Relaxed point defects in BiV7Ba12O32 (Cm)

Each is one defect in a periodic cell, named by the atoms that it adds and removes. Nearby atoms may have rearranged, and its site needn't be the most stable one. Unless it was free, the lattice is the bulk crystal's, which may come from another functional.

One O vacancy (Ba24Bi2O63V14), relaxed in r2SCAN:
103
Lattice="3.55 5.8554 9.1129 -3.55 5.8554 -9.1129 -15.7215 11.7107 -0.0084" pbc="T T T"
O -9.163 10.134 -8.96
O -14.782 14.641 -7.061
O -6.924 8.791 -7.04
O -10.233 11.683 -6.668
O -18.064 17.541 -6.643
V -3.54 5.845 -5.409
V -11.407 11.678 -5.421
O -8.044 10.362 -4.822
O -8.101 13.096 -4.78
O -15.803 16.146 -4.765
O -15.792 18.931 -4.774
Ba -5.698 8.58 -4.457
Ba -13.576 14.4 -4.487
O -3.357 4.477 -4.402
O -3.358 7.242 -4.438
O -11.199 10.298 -4.43
O -11.229 13.065 -4.437
O -11.325 16.01 -4.357
O -3.47 10.196 -4.335
V -7.862 11.703 -3.817
V -15.678 17.542 -3.778
O -6.041 12.131 -3.545
O -6.295 5.822 -3.08
O -14.152 11.676 -3.086
O -14.183 17.537 -2.963
Ba -1.768 2.885 -2.721
Ba -9.649 8.718 -2.71
Ba -1.776 8.77 -2.716
O -6.406 10.991 -2.671
Ba -9.641 14.632 -2.724
O -1.206 5.84 -2.59
O -9.051 11.743 -2.596
O -12.338 14.455 -2.057
O -4.481 8.579 -2.028
Ba -3.878 11.685 -1.952
Ba -11.775 17.529 -1.955
Ba -3.902 5.82 -1.88
Ba -11.783 11.684 -1.886
O -7.202 14.561 -1.679
O -15.077 14.638 -1.637
O -15.084 20.464 -1.629
O -7.247 8.647 -1.535
V -13.562 14.571 -0.868
V -5.702 14.618 -0.881
V -13.563 20.507 -0.87
V -5.698 8.678 -0.827
Ba -7.745 11.629 -0.158
Ba -15.57 17.531 -0.241
O -2.303 4.353 -0.089
O -2.275 7.3 -0.093
O -2.326 10.122 -0.139
O -10.173 10.199 -0.126
O -10.179 13.142 -0.09
O -2.301 13.24 -0.114
O -10.125 15.963 -0.144
O -10.162 19.094 -0.133
O -5.492 13.172 0.017
O -13.329 16.005 0.036
Ba -7.881 17.57 -0.004
O -13.341 19.074 0.041
O -5.5 10.09 0.122
O -13.444 10.18 0.144
Ba -0.045 11.658 0.052
O -5.545 7.291 0.173
O -13.464 13.191 0.151
V -10.018 8.792 0.846
V -2.152 2.935 0.869
V -2.139 8.725 0.853
V -10.016 14.566 0.855
O -0.64 2.953 1.644
O -8.503 8.837 1.617
O -0.612 8.761 1.596
O -8.519 14.509 1.66
Ba -4.038 5.826 1.803
Ba -11.91 11.691 1.819
Ba -3.948 11.68 1.816
Ba -11.804 17.538 1.806
O -11.249 14.604 2.043
O -3.339 8.708 2.076
O -6.632 11.704 2.335
O -14.449 17.513 2.3
Ba -6.143 8.843 2.708
Ba -6.151 14.523 2.688
Ba -13.996 14.709 2.699
Ba -13.984 20.388 2.702
O -1.544 11.681 3.006
O -9.426 17.516 3.024
Bi -0.417 5.858 3.483
Bi -8.314 11.69 3.512
O -4.509 10.313 4.398
O -4.512 13.121 4.448
O -12.386 16.13 4.439
O -12.366 18.934 4.423
Ba -2.149 8.993 4.621
Ba -10.021 14.833 4.612
O 0.168 7.414 4.684
O -7.775 13.21 4.772
V -4.322 11.698 5.385
V -12.185 17.537 5.393
O -5.486 11.681 6.64
O 2.383 5.839 6.668
O -0.911 8.886 7.063
O -8.792 14.757 7.05
